Relaxed point defects in In2O3 (Ia-3)

Each is one defect in a periodic cell, named by the atoms that it adds and removes. Nearby atoms may have rearranged, and its site needn't be the most stable one. Unless it was free, the lattice is the bulk crystal's, which may come from another functional.

One interstitial O atom (In32O49), loosely relaxed in r2SCAN:
81
Lattice="0 0 -10.1577 0 10.1577 0 10.1577 0 0" pbc="T T T"
In 7.601 7.288 -10.156
In 7.588 2.196 -10.146
In 10.138 5.124 -10.129
O 3.643 1.352 -9.2
O 6.49 3.748 -9.192
O 1.421 6.45 -9.179
O 8.728 8.824 -9.197
O 9.184 1.431 -8.809
O 0.946 3.664 -8.822
O 6.043 6.499 -8.821
O 4.108 8.732 -8.837
O 6.408 0.967 -8.747
O 3.73 4.119 -8.742
O 8.802 6.066 -8.718
O 1.332 9.204 -8.725
In 5.09 2.558 -7.993
In 10.154 7.616 -7.964
In 7.94 0.001 -7.634
In 2.194 5.11 -7.64
In 7.28 5.071 -7.614
In 2.894 10.148 -7.637
In 0.003 2.545 -7.275
In 5.078 7.616 -7.291
O 1.381 0.984 -6.461
O 4.187 1.384 -6.478
O 8.821 4.098 -6.484
O 3.749 6.052 -6.516
O 9.152 8.701 -6.453
O 6.417 9.176 -6.509
O 6.053 3.649 -6.424
O 0.956 6.508 -6.409
O 8.741 1.323 -6.061
O 1.458 3.768 -6.125
O 6.513 6.421 -6.06
O 3.647 8.809 -6.065
In 2.709 2.284 -5.247
In 10.154 10.065 -5.181
In 7.62 2.868 -5.066
In 5.112 5.109 -5.077
In 2.54 7.259 -5.088
In 7.614 7.945 -5.075
In 5.08 10.121 -5.076
In 0.024 5.025 -5.048
O 6.488 1.329 -4.117
O 3.723 3.779 -4.147
O 8.744 6.413 -4.118
O 1.428 8.802 -4.125
O 3.703 0.946 -3.711
O 9.13 3.659 -3.691
O 1.342 6.034 -3.654
O 4.103 6.516 -3.74
O 6.054 8.719 -3.735
O 8.815 9.176 -3.671
O 1.395 2.427 -3.636
O 6.414 4.11 -3.649
O 0.594 1.146 -3.545
In 5.059 2.534 -2.9
In 0 7.613 -2.887
In 2.871 5.055 -2.551
In 7.285 0.007 -2.547
In 7.938 5.104 -2.543
In 2.198 10.153 -2.53
In 5.067 7.62 -2.197
In 10.087 2.639 -2.052
O 8.777 0.991 -1.382
O 6.025 1.43 -1.357
O 4.093 3.65 -1.354
O 6.403 6.062 -1.426
O 3.734 9.195 -1.431
O 1.327 4.193 -1.348
O 9.17 6.529 -1.339
O 0.964 8.736 -1.341
O 1.406 1.358 -0.959
O 3.641 6.423 -0.978
O 6.496 8.828 -0.976
O 8.67 3.797 -0.905
In 5.069 0.01 -0.016
In 10.147 0.007 -0.003
In 2.521 2.9 0
In 5.065 5.086 -0.013
In 2.533 7.967 -0.01

One interstitial O atom (In32O49, charge +2), loosely relaxed in r2SCAN:
81
Lattice="0 0 -10.1577 0 10.1577 0 10.1577 0 0" pbc="T T T"
In 7.58 2.174 -10.131
In 2.581 2.88 -10.147
In 0.007 5.104 -10.141
In 5.071 5.09 -10.143
In 7.597 7.285 -10.117
In 2.561 7.957 -10.132
In 0.004 10.106 -10.113
In 5.086 10.144 -10.145
O 3.656 1.332 -9.181
O 6.521 3.741 -9.19
O 1.428 6.427 -9.193
O 8.733 8.8 -9.167
O 0.97 3.64 -8.855
O 9.208 1.428 -8.817
O 6.058 6.493 -8.798
O 4.114 8.728 -8.808
O 6.422 0.954 -8.731
O 3.761 4.107 -8.739
O 8.828 6.027 -8.715
O 1.342 9.193 -8.691
In 5.105 2.54 -7.999
In 0.002 7.606 -7.976
In 2.253 5.132 -7.667
In 7.296 5.065 -7.61
In 2.896 10.147 -7.609
In 7.935 10.123 -7.627
In 0.034 2.528 -7.279
In 5.095 7.618 -7.273
O 4.193 1.403 -6.459
O 3.78 6.062 -6.499
O 6.413 9.168 -6.483
O 1.391 0.995 -6.391
O 6.047 3.649 -6.432
O 8.844 4.077 -6.442
O 1.027 6.575 -6.437
O 9.143 8.64 -6.427
O 8.733 1.277 -6.081
O 1.514 3.82 -6.148
O 6.543 6.399 -6.04
O 3.65 8.826 -6.038
In 2.729 2.318 -5.256
In 7.56 2.782 -5.172
In 0.045 5.177 -5.188
In 10.128 10.009 -5.177
In 5.141 5.107 -5.07
In 2.585 7.285 -5.064
In 5.057 10.123 -5.06
In 7.591 7.921 -5.045
O 0.449 2.56 -4.351
O 6.456 1.31 -4.106
O 3.751 3.763 -4.123
O 8.749 6.301 -4.086
O 1.426 8.848 -4.083
O 9.45 3.322 -3.813
O 3.584 1.035 -3.701
O 6.589 4.055 -3.671
O 1.349 6.042 -3.677
O 4.131 6.494 -3.726
O 6.025 8.722 -3.72
O 0.47 1.304 -3.605
O 8.799 9.101 -3.647
In 5.093 2.533 -2.869
In 0.014 7.593 -2.856
In 2.886 5.075 -2.541
In 7.899 5.165 -2.476
In 2.24 10.096 -2.505
In 7.278 10.127 -2.529
In 5.066 7.618 -2.174
In 10.125 2.506 -1.824
O 4.115 3.66 -1.354
O 1.332 4.097 -1.414
O 6.38 6.068 -1.398
O 3.763 9.181 -1.413
O 8.785 0.92 -1.337
O 6.038 1.41 -1.345
O 9.173 6.516 -1.315
O 0.985 8.714 -1.319
O 1.476 1.289 -0.97
O 8.664 3.774 -1.008
O 3.634 6.411 -0.964
O 6.509 8.812 -0.953

One interstitial O atom (In32O49, charge +1, atomic moments summing to 0.9 μB), loosely relaxed in r2SCAN:
81
Lattice="0 0 -10.1577 0 10.1577 0 10.1577 0 0" pbc="T T T"
In 10.152 0.003 -10.156
In 2.537 2.897 -10.156
In 2.546 7.961 -10.153
In 7.579 2.195 -10.135
In 10.143 5.126 -10.121
In 7.603 7.285 -10.146
O 3.642 1.345 -9.206
O 6.493 3.75 -9.184
O 1.426 6.444 -9.182
O 8.733 8.825 -9.201
O 9.189 1.431 -8.811
O 0.955 3.656 -8.826
O 6.046 6.5 -8.814
O 4.114 8.729 -8.829
O 6.412 0.966 -8.741
O 3.734 4.115 -8.736
O 8.806 6.059 -8.712
O 1.335 9.207 -8.726
In 5.098 2.558 -8
In 10.155 7.613 -7.98
In 2.204 5.117 -7.643
In 7.28 5.073 -7.608
In 2.901 10.142 -7.641
In 7.936 10.15 -7.636
In 0.005 2.545 -7.276
In 5.082 7.617 -7.282
O 1.393 0.989 -6.454
O 4.205 1.375 -6.489
O 8.821 4.093 -6.471
O 3.752 6.048 -6.507
O 9.136 8.673 -6.465
O 6.412 9.182 -6.499
O 6.049 3.646 -6.416
O 0.969 6.53 -6.413
O 8.758 1.311 -6.054
O 1.457 3.782 -6.115
O 6.515 6.418 -6.051
O 3.643 8.813 -6.054
In 2.751 2.312 -5.307
In 0.007 10.014 -5.233
In 7.615 2.85 -5.078
In 0.009 5.075 -5.078
In 5.117 5.109 -5.073
In 2.552 7.26 -5.082
In 7.6 7.949 -5.069
In 5.067 10.123 -5.068
O 6.465 1.332 -4.11
O 3.711 3.771 -4.133
O 8.735 6.412 -4.108
O 1.436 8.828 -4.11
O 1.184 2.412 -3.801
O 3.628 1 -3.714
O 9.177 3.638 -3.685
O 6.445 4.1 -3.65
O 1.338 6.046 -3.656
O 4.112 6.51 -3.733
O 6.044 8.731 -3.729
O 8.823 9.185 -3.68
O 0.549 1.165 -3.577
In 5.065 2.541 -2.882
In 10.151 7.618 -2.878
In 7.285 0.005 -2.545
In 2.874 5.08 -2.538
In 7.94 5.115 -2.53
In 2.23 10.104 -2.506
In 5.085 7.611 -2.191
In 10.064 2.647 -1.971
O 8.782 0.992 -1.379
O 6.028 1.426 -1.352
O 4.093 3.661 -1.354
O 1.326 4.173 -1.363
O 6.407 6.056 -1.42
O 3.758 9.184 -1.425
O 9.177 6.528 -1.332
O 0.974 8.734 -1.336
O 1.421 1.358 -1.017
O 3.647 6.425 -0.971
O 6.509 8.825 -0.975
O 8.651 3.812 -0.893
In 5.085 0 -0.004
In 5.07 5.089 -0.001
